Relaxed crystal structures

Zr3Fe8Cu (R3m), relaxed in r2SCAN:
{"group": "R3m", "cell": {"a": 4.936, "c": 24.185}, "sites": [["Zr", "3a", 0, 0, 0], ["Zr", "3a", 0, 0, 0.1287], ["Zr", "3a", 0, 0, 0.5102], ["Fe", "3a", 0, 0, 0.3164], ["Fe", "3a", 0, 0, 0.8158], ["Fe", "9b", 0.1663, 0.8337, 0.3987], ["Fe", "9b", 0.1672, 0.8328, 0.9004], ["Cu", "3a", 0, 0, 0.6309]]}

Y3ThFe8 (R3m), relaxed in r2SCAN:
{"group": "R3m", "cell": {"a": 5.22, "c": 25.529}, "sites": [["Y", "3a", 0, 0, 0], ["Y", "3a", 0, 0, 0.1242], ["Y", "3a", 0, 0, 0.4978], ["Th", "3a", 0, 0, 0.6237], ["Fe", "3a", 0, 0, 0.3122], ["Fe", "3a", 0, 0, 0.8112], ["Fe", "9b", 0.1662, 0.8338, 0.3953], ["Fe", "9b", 0.1672, 0.8328, 0.8946]]}

Zr3Co8Zn (R3m), relaxed in r2SCAN:
{"group": "R3m", "cell": {"a": 4.849, "c": 23.778}, "sites": [["Zr", "3a", 0, 0, 0], ["Zr", "3a", 0, 0, 0.1283], ["Zr", "3a", 0, 0, 0.5123], ["Co", "3a", 0, 0, 0.3176], ["Co", "3a", 0, 0, 0.8173], ["Co", "9b", 0.1664, 0.8336, 0.4001], ["Co", "9b", 0.1656, 0.8344, 0.901], ["Zn", "3a", 0, 0, 0.6336]]}
